Relaxed surfaces of W4Ta5C10 (P-1)

Miller indices refer to the conventional cell with roughly a = 5.4 Å, b = 5.4 Å, c = 8.8 Å, alpha = 114.2°, beta = 65.8°, gamma = 99.8°. A slab's termination, or an adsorbate's site, needn't be the most stable one. Unless it was free, the lattice is the bulk crystal's, which may come from another functional.

A (2-10) slab (50 C, 25 Ta and 20 W atoms), relaxed in r2SCAN:
95
Lattice="8.8043 0 0 2.2757 11.0314 0 0 0 23.9573" pbc="T T F"
C 4.4 2.178 7.495
C 2.193 4.394 7.498
C 6.655 4.394 7.532
C 4.411 6.612 7.521
C 8.856 6.629 7.477
C 2.199 8.72 7.505
C 6.622 8.823 7.515
C 2.211 0.061 7.619
C 8.843 2.291 7.598
Ta 4.324 8.75 7.616
Ta 6.678 11.012 7.642
C 8.804 10.966 7.606
Ta 6.689 2.196 7.693
Ta 4.368 4.392 7.73
Ta 6.675 6.653 7.681
W 2.13 2.321 7.805
W 8.86 4.464 7.815
W 8.966 8.782 7.795
W 2.185 6.508 7.854
W 4.351 10.963 9.587
C 6.648 6.645 9.741
C 4.391 8.781 9.698
C 6.629 11.028 9.746
Ta 8.951 11.028 9.732
C 0.002 0.008 9.757
C 2.19 2.146 9.821
W 8.901 2.065 9.768
C 6.616 2.208 9.763
Ta 4.316 2.251 9.778
C 4.32 4.392 9.771
Ta 6.574 4.438 9.807
C 8.841 4.375 9.773
W 4.498 6.524 9.826
C 2.272 6.627 9.79
Ta 8.835 6.592 9.809
C 8.841 8.814 9.802
W 2.289 8.982 9.791
Ta 6.515 8.829 9.895
W 4.365 4.316 11.844
C 2.247 4.443 11.944
Ta 8.893 4.443 11.904
W 2.367 6.58 11.852
Ta 6.537 6.663 11.932
C 2.317 8.78 11.931
C 2.242 0.062 11.96
C 4.419 2.166 12.014
C 8.821 2.197 11.968
C 6.648 4.412 11.989
C 4.423 6.547 11.998
C 8.868 6.62 12.001
Ta 8.873 8.82 11.979
C 6.625 8.861 12.026
Ta 2.405 10.978 12.025
C 8.877 11.021 11.956
W 4.298 0.029 12.105
Ta 6.577 2.166 12.054
W 2.3 2.293 12.114
Ta 6.635 0.017 14.148
W 2.168 0.085 14.131
C 4.475 4.463 14.136
Ta 2.427 8.812 14.062
C 2.346 2.218 14.187
C 6.629 2.234 14.185
Ta 8.896 2.171 14.15
Ta 2.349 4.358 14.179
C 8.854 4.401 14.194
W 6.569 4.544 14.189
C 2.312 6.613 14.211
C 6.664 6.601 14.2
Ta 8.795 6.613 14.225
W 6.653 8.658 14.166
C 8.905 8.826 14.155
C 2.293 10.996 14.216
C 6.669 11.013 14.167
C 4.55 8.86 14.259
W 4.591 6.677 14.37
W 4.481 0.102 16.104
W 6.61 2.145 16.142
Ta 2.297 2.217 16.227
W 4.536 4.288 16.152
W 8.78 8.858 16.163
Ta 8.781 4.414 16.264
C 4.454 6.548 16.338
Ta 2.263 6.629 16.315
Ta 4.617 8.891 16.342
Ta 2.266 10.988 16.276
C 8.815 2.216 16.426
C 6.627 4.318 16.359
C 8.942 6.675 16.352
C 2.319 8.818 16.442
C 4.53 11.028 16.437
C 4.473 2.215 16.459
C 2.265 4.431 16.462
C 6.742 8.92 16.452
C 8.89 11.011 16.48

A (1-14) slab (50 C, 25 Ta and 20 W atoms), relaxed in r2SCAN:
95
Lattice="6.9767 0 0 0.0191 13.9028 0 0 0 24.0728" pbc="T T F"
C 1.362 2.818 7.548
C 6.931 7.007 7.528
C 6.926 13.889 7.521
C 4.157 1.391 7.585
C 5.554 4.18 7.578
C 4.135 8.329 7.635
C 1.364 9.678 7.6
C 5.683 11.16 7.581
C 2.743 12.559 7.609
Ta 2.011 0.639 7.686
Ta 6.238 2.159 7.746
Ta 3.416 3.477 7.712
C 2.778 5.599 7.657
Ta 0.666 5.018 7.808
W 6.159 8.915 7.846
W 0.761 11.58 7.787
W 4.964 13.106 7.789
Ta 4.849 6.224 7.858
W 2.137 7.747 7.884
C 2.059 0.664 9.791
C 6.238 2.068 9.817
C 3.476 3.482 9.801
W 4.175 8.482 9.81
C 6.306 8.976 9.807
W 1.494 9.716 9.827
C 3.466 10.402 9.784
Ta 5.47 11.085 9.801
C 0.678 11.768 9.816
Ta 2.826 12.401 9.752
Ta 6.953 13.886 9.799
Ta 4.095 1.422 9.853
C 0.64 4.929 9.874
W 2.65 5.403 9.918
C 4.772 6.184 9.87
C 2.152 7.63 9.855
C 4.864 13.205 9.852
Ta 1.358 2.778 10.012
W 5.693 4.149 9.966
W 4.756 6.232 11.919
Ta 6.274 8.927 11.902
C 6.964 0.001 12.04
C 4.098 1.409 12.04
W 6.142 1.898 12.044
C 5.616 4.179 12.012
W 0.768 5 12.029
C 2.812 5.489 12.033
C 6.922 6.897 12.033
Ta 2.065 7.622 11.972
C 4.168 8.304 12.039
C 1.351 9.727 12.035
Ta 3.464 10.4 12.036
C 5.578 11.074 12.038
C 2.761 12.497 12.034
C 1.294 2.719 12.061
Ta 4.864 13.178 12.101
W 2.154 0.666 12.153
Ta 0.655 11.873 12.171
W 1.217 2.749 14.107
Ta 5.552 4.12 14.061
C 2.137 0.714 14.202
W 4.26 1.495 14.154
C 6.269 1.969 14.199
Ta 2.814 5.476 14.22
C 2.065 7.595 14.221
W 5.435 11.084 14.245
C 4.777 13.171 14.218
C 3.434 3.416 14.272
C 0.672 4.83 14.256
C 4.851 6.234 14.281
Ta 6.953 6.915 14.274
Ta 4.103 8.399 14.321
C 6.251 9.032 14.257
Ta 1.459 9.715 14.272
C 3.463 10.399 14.288
C 0.623 11.824 14.266
W 2.754 12.319 14.263
Ta 2.061 0.674 16.215
W 0.77 11.886 16.226
W 4.792 13.054 16.188
Ta 6.244 1.88 16.264
Ta 0.672 4.739 16.327
W 1.965 7.695 16.284
W 6.168 9.22 16.285
C 4.131 1.299 16.416
Ta 3.493 3.421 16.361
Ta 4.899 6.259 16.387
C 2.794 12.472 16.438
C 1.355 2.718 16.495
C 5.548 4.08 16.525
C 2.753 5.507 16.488
C 4.186 8.242 16.464
C 1.246 9.641 16.492
C 5.565 11.123 16.473
C 6.975 13.793 16.544
C 6.979 6.911 16.552
